Relaxed structures from a DFT study of a regular Hf-O bond near the interface of amorphous HfO2 on amorphous InGa3Zn2O8

They can include metastable forms and reference structures, such as a clean host or a free molecule. Learned potentials proposed many of the starting structures, and made any amorphous part.

A reaction's end (FGa30HHf40In10O160Zn20), relaxed in r2SCAN:
262
Lattice="11 0 0 0 11 0 0 0 25.96" pbc="T T T"
O 6.313 8.315 0.003
Ga 0.932 4.781 0.163
O 1.869 1.389 0.435
Ga 1.769 9.336 0.531
O 4.399 10.99 0.629
O 4.498 5.745 0.747
O 0.601 7.916 0.714
O 3.453 8.479 0.882
Zn 4.665 1.913 1.023
O 10.259 5.73 0.964
In 9.572 2.808 1.219
O 7.623 9.963 1.354
O 1.845 5.456 1.685
O 7.177 5.864 1.712
Zn 7.234 0.828 1.778
Zn 7.06 7.956 1.794
In 9.722 9.86 1.769
O 0.884 10.356 1.854
O 6.298 2.617 2.051
Zn 5.689 4.603 2.071
Ga 4.493 9.804 2.067
Ga 1.568 1.371 2.21
Ga 0.495 6.734 2.228
O 9.274 1.003 2.331
O 9.038 7.772 2.347
O 0.531 3 2.396
In 3.453 6.819 2.432
O 3.331 2.149 2.461
Ga 8.859 5.701 2.622
O 8.819 3.831 2.804
Zn 2.707 3.932 2.752
O 5.216 8.123 2.864
O 5.739 0.07 3.061
O 1.661 7.877 3.103
O 4.298 5.015 3.416
O 3.257 10.221 3.373
O 10.599 5.822 3.586
Zn 7.408 2.848 3.684
Ga 1.436 9.685 3.66
Zn 4.092 0.976 3.86
Ga 0.204 4.102 3.906
O 10.198 9.744 3.936
O 1.159 0.756 4.029
In 10.06 0.888 4.408
O 8.138 6.14 4.356
In 9.047 8.027 4.506
Ga 6.754 10.652 4.511
O 1.938 4.334 4.573
Ga 5.41 7.897 4.717
O 7.078 8.89 4.731
O 8.001 1.033 4.908
O 3.433 6.993 4.863
O 10.312 2.973 5.052
O 6.498 3.604 5.142
Ga 3.499 5.154 5.189
O 3.65 1.875 5.437
O 1.571 9.371 5.538
Ga 7.164 5.224 5.57
O 5.81 6.44 5.737
O 5.89 0.265 6.009
In 1.827 1.169 6.055
Ga 2.733 8.116 6.127
Zn 4.979 2.932 6.261
O 4.559 8.746 6.339
O 10.77 0.343 6.515
O 9.752 7.927 6.454
Zn 0 9.356 6.692
Ga 7.463 1.163 6.773
Ga 10.445 3.418 6.823
O 4.019 4.576 6.872
Ga 4.733 10.426 7.135
O 7.931 5.216 7.274
O 10.54 5.17 7.287
O 1.009 2.604 7.361
Zn 5.641 7.29 7.423
O 2.993 10.955 7.415
O 9.064 2.341 7.554
O 6.301 2.354 7.591
Ga 9.113 6.642 7.609
O 2.032 7.496 7.712
O 8.309 10.788 7.776
Ga 9.93 0.66 8.199
O 7.404 7.685 8.205
Zn 0.929 5.93 8.264
O 5.77 10.428 8.636
In 7.677 3.637 8.683
O 0.38 9.859 8.661
Ga 4.186 4.697 8.804
O 4.545 6.693 8.893
Ga 7.445 9.45 8.85
Ga 2.192 10.332 8.949
Zn 1.787 2.67 9.031
O 3.776 2.882 9.144
Zn 5.473 1.555 9.197
O 10.199 6.929 9.195
Ga 2.854 7.416 9.456
O 5.997 4.65 9.589
O 2.37 5.49 9.585
O 3.466 9.192 9.628
O 1.96 0.79 9.994
O 9.921 1.037 10.032
Ga 10.708 8.718 10.01
O 7.191 2.062 10.084
O 8.94 9.364 10.121
In 6.324 6.665 10.192
O 8.867 4.18 10.432
O 6.433 8.848 10.48
O 1.329 7.86 10.586
Ga 9.562 5.888 10.665
Ga 4.885 9.915 10.696
O 4.855 0.738 10.805
O 1.141 3.166 10.762
Ga 8.318 0.937 11.008
Zn 0.491 0.468 11.152
In 3.321 2.02 11.22
O 8.157 6.88 11.167
Ga 1.848 4.832 11.412
Zn 7.237 3.473 11.556
O 3.553 4.057 11.66
O 10.98 5.347 11.674
Ga 7.959 8.818 11.685
O 0.08 9.623 11.845
O 5.083 6.714 11.874
In 10.279 3.153 12.006
O 7.698 10.688 12.207
O 4.563 9.41 12.415
O 8.362 2.106 12.495
Ga 4.745 5.085 12.515
Ga 1.139 8.061 12.484
O 10.983 1.302 12.827
O 2.112 6.342 12.798
O 2.811 0.95 12.927
O 6.237 4.132 12.962
Zn 5.71 8.075 13.21
O 1.292 3.744 13.322
O 10.595 7.433 13.399
O 7.613 8.25 13.377
Zn 10.371 10.411 13.467
Zn 3.469 10.239 13.642
O 9.706 4.209 13.783
Hf 0.242 5.539 13.857
O 2.122 8.632 14.041
Hf 7.417 0.797 14.085
Hf 1.569 1.966 14.095
O 4.291 5.243 14.357
Zn 8.931 7.467 14.542
O 5.735 2.016 14.683
Hf 3.181 6.927 14.694
O 8.921 10.665 14.736
Hf 5.724 4.008 15.03
O 4.918 7.944 14.971
O 0.521 10.772 15.052
O 8.48 2.129 15.327
O 1.655 5.678 15.342
O 6.131 10.607 15.271
O 3.045 2.46 15.483
O 3.304 10.586 15.533
O 7.314 5.058 15.566
O 10.065 5.958 15.596
O 0.413 2.171 15.752
Hf 9.124 4.093 15.781
Hf 9.944 0.836 16.109
Hf 4.614 0.989 16.106
Hf 1.568 9.446 16.136
O 7.941 7.867 16.158
Hf 6.162 8.852 16.436
O 2.694 7.655 16.587
O 10.991 8.106 16.691
O 5.403 3.903 17.006
O 10.958 4.11 17.024
Hf 1.835 2.982 17.142
Hf 0.694 6.206 17.069
O 5.465 7.167 17.539
O 10.104 10.37 17.507
O 5.957 1.175 17.611
O 8.436 4.256 17.684
Hf 9.136 8.473 17.742
Hf 6.849 5.621 17.78
O 9.503 1.813 17.89
O 3.499 1.851 17.873
O 4.939 9.69 17.939
O 7.489 9.673 17.909
O 2.161 10.053 17.879
O 2.188 4.822 17.992
Hf 3.666 8.069 18.431
O 1.03 1.767 18.53
O 8.231 6.822 18.672
Hf 5.29 2.82 18.786
Hf 10.059 3.622 18.869
O 10.743 5.744 18.876
O 1.639 7.489 18.972
Hf 6.4 10.9 19.229
Hf 10.055 0.399 19.26
Hf 2.671 0.472 19.29
O 6.055 4.766 19.384
O 10.124 8.398 19.539
O 3.829 6.456 19.681
O 6.92 2.072 19.799
Hf 1.775 5.598 19.909
O 4.631 0.89 19.978
O 3.244 9.387 20.095
O 0.775 10.759 20.128
O 8.354 10.771 20.13
O 8.828 4.485 20.208
O 0.714 3.883 20.285
O 4.176 3.419 20.386
Hf 9.471 6.436 20.426
O 9.823 2.066 20.495
Hf 0.95 8.754 20.521
O 6.149 9.681 20.938
O 2.366 1.61 21.043
Hf 4.747 5.285 21.141
Hf 7.661 3.201 21.281
O 0.402 6.749 21.256
O 8.078 7.598 21.324
Hf 0.557 2.26 21.522
O 2.644 5.542 21.737
Hf 8.149 9.552 21.793
Hf 4.181 1.952 21.946
O 6.645 4.833 21.95
Hf 4.371 8.99 21.857
O 10.291 9.452 21.89
O 5.307 7.112 22.037
O 2.272 8.39 22.16
O 9.157 5.564 22.45
O 6.205 2.094 22.468
O 4.199 10.9 22.491
O 4.268 3.94 22.846
Hf 7.258 6.572 22.93
O 0.583 0.806 23.042
O 8.584 2.8 23.052
O 0.362 3.4 23.126
Hf 1.607 6.713 23.059
O 7.251 8.588 23.496
O 8.68 10.66 23.469
Hf 10.701 10.132 23.742
O 3.177 1.684 23.879
Hf 9.664 4.314 23.945
O 0.224 8.118 23.918
O 4.325 8.91 24.016
Hf 6.966 2.139 24.354
O 3.128 6.357 24.365
O 0.313 5.705 24.523
O 5.831 5.886 24.489
Hf 3.871 10.843 24.533
O 6.042 0.272 24.587
Hf 1.29 2.013 24.686
Hf 4.123 4.463 24.703
O 8.516 6.292 24.706
O 1.889 10.157 24.861
Hf 7.441 9.869 25.109
F 10.585 0.683 25.334
O 2.328 3.839 25.303
Hf 4.644 7.418 25.341
O 5.382 2.972 25.386
O 8.175 3.666 25.399
Hf 10.156 7.281 25.389
H 9.102 0.932 25.518
O 9.49 9.257 25.544
O 10.796 3.312 25.617
O 8.139 1.01 25.722
Zn 7.214 5.32 25.834

A reaction's end (FGa30HHf40In10O160Zn20), relaxed in r2SCAN:
262
Lattice="11 0 0 0 11 0 0 0 25.96" pbc="T T T"
O 6.266 8.393 0.022
Ga 0.874 4.846 0.213
O 0.759 1.326 0.374
Ga 1.858 9.285 0.748
O 4.268 10.967 0.687
O 4.542 5.733 0.757
O 0.378 8.188 0.893
O 3.482 8.404 0.94
Zn 4.811 1.876 1.001
O 10.3 5.877 0.953
In 9.782 2.423 1.104
O 7.783 9.934 1.269
Zn 7.344 0.828 1.682
O 1.846 5.542 1.68
O 7.204 5.848 1.715
Zn 7.1 7.955 1.775
In 9.836 9.771 1.834
O 1.107 10.414 1.989
Ga 1.473 1.318 2.138
O 6.269 2.612 2.139
Zn 5.732 4.559 2.07
Ga 4.556 9.761 2.112
O 3.22 2.042 2.206
Ga 0.511 6.79 2.275
O 0.63 3.043 2.374
O 9.013 7.77 2.389
O 9.396 0.835 2.465
Ga 8.917 5.627 2.542
In 3.51 6.746 2.488
O 8.957 3.732 2.567
Zn 2.661 3.853 2.706
O 5.271 8.073 2.878
O 5.839 0.04 2.957
O 1.749 7.915 3.072
O 4.272 4.885 3.392
O 3.405 10.162 3.509
Zn 7.59 2.874 3.617
O 10.622 5.815 3.579
Zn 4.107 1.008 3.722
Ga 1.548 9.692 3.777
Ga 0.175 4.072 3.882
O 10.349 9.634 3.991
O 1.22 0.773 4.093
O 8.203 6.038 4.312
In 10.123 0.789 4.51
In 9.085 7.945 4.52
Ga 6.789 10.649 4.465
O 1.913 4.255 4.565
Ga 5.49 7.889 4.728
O 7.133 8.887 4.724
O 8.055 0.969 4.933
O 3.448 6.878 4.867
O 10.261 2.963 5.029
O 6.639 3.543 5.101
Ga 3.48 5.033 5.175
O 3.72 1.992 5.266
Ga 7.227 5.181 5.558
O 1.64 9.292 5.61
O 5.889 6.418 5.713
O 5.882 0.242 5.954
In 1.939 1.29 6.032
Ga 2.777 7.998 6.141
Zn 5.095 2.909 6.177
O 4.59 8.678 6.337
O 9.759 7.905 6.475
O 10.845 0.336 6.564
Zn 0.036 9.323 6.7
Ga 7.473 1.108 6.759
Ga 10.45 3.407 6.8
O 4.093 4.524 6.851
Ga 4.757 10.376 7.096
O 1.076 2.691 7.312
O 7.938 5.191 7.284
O 10.536 5.154 7.292
O 3.05 0.02 7.384
Zn 5.67 7.209 7.419
O 6.328 2.315 7.571
O 9.102 2.315 7.564
Ga 9.125 6.617 7.63
O 2.046 7.419 7.72
O 8.33 10.75 7.768
Ga 9.939 0.628 8.208
O 7.416 7.647 8.219
Zn 0.931 5.875 8.291
O 5.793 10.406 8.596
In 7.701 3.6 8.677
O 0.405 9.821 8.663
Ga 4.208 4.657 8.79
Ga 7.456 9.419 8.847
O 4.553 6.648 8.886
Ga 2.212 10.34 8.89
Zn 1.769 2.666 9.027
O 3.775 2.857 9.145
Zn 5.471 1.523 9.171
O 10.212 6.904 9.215
Ga 2.859 7.386 9.459
O 6.015 4.613 9.591
O 2.375 5.458 9.604
O 3.475 9.175 9.558
O 1.954 0.78 9.958
O 9.917 1.005 10.037
Ga 10.727 8.699 10.021
O 7.184 2.036 10.073
O 8.949 9.332 10.123
In 6.328 6.635 10.193
O 8.867 4.162 10.438
O 6.429 8.829 10.471
O 1.351 7.844 10.601
Ga 9.559 5.873 10.677
Ga 4.872 9.883 10.669
O 4.846 0.704 10.778
O 1.126 3.143 10.759
Ga 8.313 0.923 11.01
Zn 0.504 0.457 11.145
In 3.32 1.996 11.204
O 8.151 6.86 11.18
Ga 1.841 4.8 11.423
Zn 7.204 3.463 11.534
O 3.542 4.025 11.684
O 10.978 5.331 11.683
Ga 7.953 8.803 11.684
O 0.089 9.613 11.849
O 5.064 6.699 11.854
In 10.257 3.148 12.015
O 7.69 10.674 12.204
O 4.515 9.371 12.38
O 8.332 2.103 12.492
Ga 4.722 5.08 12.52
Ga 1.137 8.045 12.494
O 10.956 1.295 12.81
O 2.107 6.327 12.822
O 2.782 0.933 12.905
O 6.231 4.143 12.954
Zn 5.684 8.062 13.194
O 1.27 3.725 13.323
O 10.579 7.418 13.39
O 7.588 8.239 13.375
Zn 10.355 10.412 13.457
Zn 3.453 10.226 13.617
O 9.691 4.21 13.797
Hf 0.234 5.53 13.863
Hf 7.391 0.804 14.079
Hf 1.54 1.938 14.095
O 2.098 8.625 14.059
O 4.287 5.252 14.364
Zn 8.903 7.452 14.541
O 5.702 2.029 14.677
Hf 3.163 6.929 14.719
O 8.911 10.685 14.723
Hf 5.732 4.022 15.021
O 4.899 7.951 14.963
O 0.526 10.824 15.035
O 8.436 2.147 15.321
O 6.105 10.619 15.257
O 1.642 5.671 15.362
O 3.01 2.448 15.475
O 3.291 10.585 15.501
O 7.314 5.08 15.565
O 10.049 5.974 15.596
O 0.371 2.224 15.743
Hf 9.113 4.097 15.798
Hf 9.921 0.869 16.092
Hf 4.572 1.004 16.092
Hf 1.553 9.482 16.136
O 7.918 7.881 16.159
Hf 6.141 8.865 16.428
O 2.664 7.682 16.611
O 10.97 8.139 16.678
O 5.384 3.952 16.997
O 10.934 4.151 17.038
Hf 1.81 3.031 17.131
Hf 0.656 6.24 17.062
O 5.433 7.207 17.548
O 10.083 10.409 17.482
O 5.921 1.217 17.586
O 8.41 4.298 17.701
Hf 9.125 8.51 17.74
Hf 6.821 5.664 17.776
O 3.471 1.899 17.873
O 9.484 1.865 17.861
O 4.912 9.733 17.927
O 7.469 9.713 17.881
O 2.177 10.133 17.853
O 2.161 4.868 18.008
O 1.023 1.855 18.545
Hf 3.621 8.135 18.46
O 8.208 6.863 18.663
Hf 5.256 2.856 18.767
Hf 10.033 3.675 18.881
O 10.725 5.797 18.879
O 1.629 7.588 19.035
Hf 9.966 0.437 19.241
Hf 6.336 10.926 19.177
Hf 2.601 0.527 19.306
O 6.015 4.808 19.381
O 10.119 8.428 19.529
O 3.808 6.505 19.701
O 6.884 2.115 19.769
Hf 1.751 5.673 19.897
O 4.58 0.937 19.98
O 0.676 10.784 20.043
O 3.171 9.495 20.134
O 8.266 10.817 20.113
O 0.672 3.934 20.301
O 8.824 4.553 20.251
O 4.19 3.417 20.419
Hf 9.436 6.536 20.425
O 9.805 2.109 20.459
Hf 0.943 8.826 20.661
O 6.049 9.664 20.833
Hf 4.726 5.303 21.137
O 2.3 1.61 21.17
Hf 7.626 3.23 21.259
O 0.376 6.776 21.278
O 7.95 7.637 21.284
Hf 0.511 2.361 21.535
O 2.626 5.395 21.7
Hf 7.957 9.598 21.761
Hf 4.335 8.986 21.87
O 10.039 9.362 21.857
Hf 4.21 1.974 21.95
O 6.626 4.866 21.956
O 2.487 8.06 22.034
O 5.273 7.125 22.053
F 1.345 10.132 22.392
O 6.244 2.113 22.498
O 9.13 5.73 22.488
O 4.318 10.944 22.521
O 8.734 2.819 22.922
O 4.249 3.902 22.913
Hf 7.212 6.633 22.927
Hf 1.651 6.572 23.028
O 0.523 3.594 23.102
O 0.176 1.106 23.349
O 8.544 10.793 23.399
O 7.102 8.681 23.469
Hf 10.587 10.178 23.553
Hf 9.674 4.387 23.854
O 0.438 8.204 23.917
O 4.215 8.925 24.047
O 3.136 1.626 24.056
Hf 7.174 2.191 24.373
O 3.134 6.302 24.392
H 1.917 9.367 24.377
O 0.315 5.783 24.541
O 5.813 5.926 24.486
Hf 4.106 10.894 24.551
O 6.117 0.301 24.727
Hf 1.27 2.22 24.659
O 8.48 6.659 24.746
Hf 4.181 4.435 24.779
O 8.024 3.96 25.009
O 1.98 10.099 25.023
Hf 7.537 9.889 25.102
Hf 4.639 7.415 25.346
Hf 10.233 7.386 25.325
O 9.604 9.42 25.337
O 5.451 2.947 25.394
O 10.678 3.5 25.54
O 2.35 3.839 25.485
Zn 7.254 5.509 25.814
O 8.261 1.323 25.893

A reaction's end (FGa30HHf40In10O160Zn20), relaxed in r2SCAN under constraints:
262
Lattice="11 0 0 0 11 0 0 0 25.96" pbc="T T T"
O 6.244 8.38 0.028
Ga 0.869 4.845 0.202
O 0.673 1.345 0.413
Ga 1.822 9.383 0.56
O 4.517 5.733 0.745
O 4.293 10.984 0.692
O 10.285 5.876 0.941
O 0.427 8.178 0.85
O 3.432 8.44 0.915
Zn 4.799 1.883 1.013
In 9.771 2.432 1.117
O 7.729 9.943 1.3
Zn 7.318 0.838 1.704
O 1.828 5.536 1.671
O 7.188 5.857 1.711
Zn 7.078 7.962 1.794
In 9.814 9.784 1.831
O 1.094 10.393 1.963
O 6.244 2.626 2.147
Zn 5.712 4.574 2.072
Ga 4.512 9.763 2.107
Ga 1.442 1.305 2.158
O 3.191 2.037 2.206
Ga 0.495 6.799 2.254
O 0.619 3.05 2.398
O 9.013 7.777 2.37
O 9.365 0.839 2.475
Ga 8.903 5.623 2.534
In 3.47 6.764 2.468
O 8.926 3.732 2.562
Zn 2.64 3.852 2.711
O 5.238 8.073 2.864
O 5.803 0.051 2.979
O 1.712 7.866 3.137
O 4.249 4.903 3.384
O 3.379 10.155 3.515
Zn 7.568 2.879 3.621
O 10.6 5.815 3.561
Zn 4.087 1.005 3.722
Ga 1.528 9.664 3.745
Ga 0.17 4.087 3.896
O 10.328 9.633 3.989
O 1.193 0.764 4.087
O 8.185 6.039 4.303
In 10.102 0.789 4.51
In 9.067 7.944 4.509
Ga 6.764 10.642 4.472
O 1.905 4.285 4.577
Ga 5.449 7.876 4.721
O 7.105 8.876 4.707
O 8.038 0.962 4.943
O 3.473 6.903 4.875
O 10.248 2.968 5.033
O 6.622 3.544 5.109
Ga 3.479 5.053 5.173
O 3.699 1.979 5.273
Ga 7.219 5.182 5.559
O 1.629 9.314 5.604
O 5.889 6.421 5.721
O 5.875 0.236 5.973
In 1.921 1.256 6.029
Ga 2.766 8.02 6.137
Zn 5.076 2.902 6.179
O 4.582 8.683 6.354
O 9.744 7.902 6.469
O 10.827 0.329 6.565
Zn 0.022 9.32 6.689
Ga 7.461 1.105 6.766
Ga 10.447 3.399 6.803
O 4.085 4.527 6.85
Ga 4.75 10.375 7.114
O 1.066 2.667 7.314
O 10.535 5.148 7.294
O 7.937 5.188 7.284
O 3.043 0.017 7.398
Zn 5.664 7.221 7.42
O 6.318 2.315 7.578
O 9.095 2.313 7.571
Ga 9.122 6.613 7.628
O 2.043 7.422 7.717
O 8.319 10.751 7.782
Ga 9.931 0.628 8.212
O 7.41 7.643 8.232
Zn 0.934 5.874 8.279
O 5.785 10.4 8.618
In 7.696 3.598 8.677
O 0.399 9.816 8.664
Ga 4.21 4.658 8.785
O 4.552 6.647 8.89
Ga 7.453 9.415 8.857
Ga 2.203 10.333 8.899
Zn 1.77 2.657 9.025
O 3.773 2.859 9.149
Zn 5.468 1.526 9.18
O 10.209 6.899 9.215
Ga 2.858 7.384 9.455
O 6.015 4.611 9.596
O 2.373 5.457 9.6
O 3.469 9.172 9.569
O 1.95 0.774 9.969
O 9.916 1.004 10.044
Ga 10.725 8.689 10.018
O 7.184 2.034 10.081
O 8.95 9.328 10.131
In 6.331 6.635 10.192
O 8.87 4.156 10.442
O 6.431 8.826 10.485
O 1.347 7.837 10.603
Ga 9.561 5.867 10.678
Ga 4.873 9.884 10.67
O 4.845 0.707 10.789
O 1.132 3.14 10.761
Ga 8.311 0.919 11.015
Zn 0.498 0.444 11.149
In 3.314 1.995 11.209
O 8.154 6.854 11.189
Ga 1.845 4.803 11.414
Zn 7.21 3.461 11.538
O 3.542 4.023 11.689
O 10.981 5.325 11.686
Ga 7.957 8.796 11.691
O 5.073 6.691 11.861
O 0.089 9.604 11.858
In 10.263 3.14 12.013
O 7.698 10.67 12.214
O 4.517 9.369 12.384
O 8.337 2.098 12.5
Ga 4.73 5.07 12.522
Ga 1.139 8.041 12.496
O 10.961 1.286 12.819
O 2.111 6.323 12.822
O 2.791 0.93 12.916
O 6.237 4.133 12.964
Zn 5.688 8.059 13.192
O 1.276 3.716 13.331
O 10.587 7.41 13.401
O 7.592 8.237 13.385
Zn 10.36 10.402 13.467
Zn 3.456 10.221 13.624
O 9.699 4.198 13.802
Hf 0.244 5.519 13.864
Hf 7.404 0.8 14.083
Hf 1.544 1.932 14.097
O 2.105 8.618 14.063
O 4.294 5.242 14.369
Zn 8.916 7.446 14.54
O 5.714 2.022 14.687
Hf 3.174 6.921 14.715
O 8.915 10.673 14.736
Hf 5.739 4.016 15.029
O 4.913 7.94 14.968
O 0.527 10.8 15.049
O 8.451 2.135 15.334
O 6.114 10.611 15.261
O 1.653 5.664 15.362
O 3.016 2.435 15.486
O 3.297 10.574 15.514
O 7.324 5.068 15.575
O 10.063 5.956 15.605
O 0.379 2.201 15.752
Hf 9.123 4.085 15.799
Hf 9.929 0.849 16.108
Hf 4.585 0.992 16.098
Hf 1.565 9.465 16.145
O 7.941 7.87 16.165
Hf 6.16 8.859 16.421
O 2.687 7.668 16.61
O 10.983 8.117 16.695
O 5.398 3.946 17.009
O 10.943 4.125 17.048
Hf 1.816 2.999 17.14
Hf 0.666 6.213 17.065
O 10.112 10.387 17.502
O 5.936 1.211 17.591
O 5.456 7.193 17.553
O 8.423 4.28 17.709
Hf 9.135 8.496 17.745
Hf 6.835 5.642 17.788
O 9.496 1.836 17.883
O 3.485 1.882 17.881
O 4.935 9.717 17.922
O 7.489 9.706 17.879
O 2.182 10.102 17.874
O 2.172 4.837 18.007
Hf 3.663 8.106 18.445
O 1.034 1.801 18.548
O 8.223 6.853 18.68
Hf 5.266 2.846 18.782
Hf 10.037 3.649 18.889
O 10.738 5.777 18.889
O 1.643 7.55 19.009
Hf 6.373 10.931 19.18
Hf 10.025 0.417 19.261
Hf 2.638 0.509 19.313
O 6.037 4.789 19.396
O 10.14 8.427 19.546
O 3.813 6.475 19.695
O 6.899 2.102 19.779
Hf 1.769 5.632 19.901
O 4.603 0.923 19.983
O 3.216 9.449 20.121
O 0.735 10.756 20.103
O 8.306 10.809 20.108
O 0.693 3.911 20.302
O 8.84 4.53 20.261
O 4.189 3.415 20.424
Hf 9.448 6.505 20.437
O 9.837 2.088 20.469
Hf 0.978 8.765 20.558
O 6.096 9.68 20.849
O 2.319 1.607 21.159
Hf 4.736 5.294 21.158
Hf 7.623 3.226 21.279
O 0.39 6.776 21.265
O 8.017 7.659 21.311
Hf 0.531 2.35 21.553
O 2.626 5.436 21.721
Hf 8.009 9.61 21.774
Hf 4.393 8.995 21.867
O 10.129 9.483 21.902
Hf 4.215 1.978 21.981
O 6.643 4.875 21.962
O 5.297 7.133 22.026
O 2.459 8.13 22.066
F 1.654 10.294 22.448
O 6.244 2.119 22.506
O 9.141 5.72 22.491
O 4.322 10.945 22.533
O 8.734 2.804 22.93
O 4.27 3.937 22.904
Hf 7.223 6.644 22.944
Hf 1.634 6.616 23.043
O 0.532 3.562 23.123
H 1.97 9.779 23.199
O 0.179 1.077 23.347
O 7.106 8.694 23.463
O 8.527 10.793 23.452
Hf 10.498 10.211 23.685
Hf 9.673 4.369 23.86
O 0.362 8.245 23.899
O 3.156 1.686 24
O 4.242 8.924 24.027
Hf 7.146 2.192 24.4
O 3.11 6.308 24.394
O 0.309 5.796 24.532
O 5.795 5.947 24.477
Hf 4.008 10.89 24.574
O 6.091 0.314 24.745
Hf 1.272 2.175 24.687
O 8.461 6.672 24.747
Hf 4.164 4.444 24.783
O 8.012 3.971 25.004
O 1.995 10.305 24.962
Hf 7.46 9.892 25.14
Hf 10.22 7.388 25.335
O 5.438 2.968 25.405
Hf 4.601 7.431 25.352
O 9.555 9.429 25.42
O 10.675 3.5 25.535
O 2.338 3.819 25.486
Zn 7.229 5.519 25.81
O 8.244 1.336 25.911
